Relaxed surfaces of LaPd (Cmcm)

Miller indices refer to the conventional cell with roughly a = 4.0 Å, b = 11.0 Å, c = 4.7 Å. A slab's termination, or an adsorbate's site, needn't be the most stable one. Unless it was free, the lattice is the bulk crystal's, which may come from another functional.

A (010) slab (6 La and 6 Pd atoms), relaxed in r2SCAN:
12
Lattice="3.9702 0 0 0 4.6531 0 0 0 29.7154" pbc="T T F"
La 0 1.163 7.85
Pd 1.985 3.49 8.426
Pd 1.985 1.163 10.251
La 0 3.49 10.798
La 1.985 1.163 13.361
Pd 0 3.49 13.889
Pd 0 1.163 15.826
La 1.985 3.49 16.354
La 0 1.163 18.918
Pd 1.985 3.49 19.465
Pd 1.985 1.163 21.289
La 0 3.49 21.865

A (111) slab (10 La and 10 Pd atoms), relaxed in r2SCAN:
20
Lattice="5.8901 0 0 -1.338 5.9685 0 0 0 28.2413" pbc="T T F"
La 1.356 3.091 7.962
Pd 1.546 0.002 8.164
La 4.445 0.552 8.675
Pd 4.246 3.616 8.775
Pd 0.279 2.243 10.617
La 0.072 5.34 10.94
La 3.134 2.928 11.479
Pd 4.314 0.067 11.685
La 0.052 1.763 13.74
Pd 4.792 4.639 13.704
Pd 2.974 2.384 14.537
La 1.824 5.26 14.501
Pd 4.79 0.987 16.556
La 4.632 4.094 16.762
La 1.804 1.683 17.302
Pd 1.597 4.779 17.624
Pd 3.52 3.406 19.467
La 4.659 0.502 19.566
Pd 1.668 1.052 20.077
La 0.52 3.932 20.279

A (101) slab (14 La and 14 Pd atoms), relaxed in r2SCAN:
28
Lattice="6.1166 0 0 0 11.091 0 0 0 24.7006" pbc="T T F"
La 2.994 1.433 7.843
La 6.052 4.113 7.843
Pd 6.005 1.254 8.241
Pd 2.946 4.291 8.241
La 2.233 6.985 9.284
La 5.292 9.652 9.284
Pd 5.287 6.537 9.429
Pd 2.229 10.099 9.429
Pd 4.045 0.975 10.699
Pd 0.987 4.57 10.699
La 0.974 1.516 10.933
La 4.032 4.029 10.933
Pd 2.655 6.503 12.35
La 5.713 7.082 12.35
La 2.655 9.554 12.35
Pd 5.713 10.133 12.35
La 4.336 1.516 13.768
La 1.278 4.029 13.768
Pd 1.264 0.975 14.002
Pd 4.323 4.57 14.002
Pd 0.022 6.537 15.272
Pd 3.081 10.099 15.272
La 3.076 6.985 15.416
La 0.018 9.652 15.416
Pd 5.422 1.254 16.459
Pd 2.363 4.291 16.459
La 2.316 1.433 16.857
La 5.374 4.113 16.857

A (150) slab (14 La and 14 Pd atoms), relaxed in r2SCAN:
28
Lattice="4.6531 0 0 0 11.3695 0 0 0 28.96" pbc="T T F"
Pd 1.163 7.924 8.336
La 3.49 6.106 8.41
La 1.163 10.793 8.893
Pd 3.49 9.092 9.57
Pd 1.163 4.758 9.846
La 3.49 2.714 10.259
La 1.163 7.579 11.127
Pd 1.163 1.166 11.443
Pd 3.49 5.592 11.513
La 3.49 10.653 12.124
La 1.163 4.145 12.874
Pd 3.49 2.203 13.312
Pd 1.163 9.184 13.709
La 3.49 7.164 14.251
La 1.163 0.74 14.709
Pd 3.49 10.089 15.251
Pd 1.163 5.701 15.648
La 3.49 3.758 16.086
La 1.163 8.62 16.836
Pd 1.163 2.311 17.447
Pd 3.49 6.738 17.518
La 3.49 0.324 17.833
La 1.163 5.19 18.701
Pd 3.49 3.145 19.114
Pd 1.163 10.181 19.39
La 3.49 8.48 20.067
La 1.163 1.798 20.55
Pd 3.49 11.349 20.624
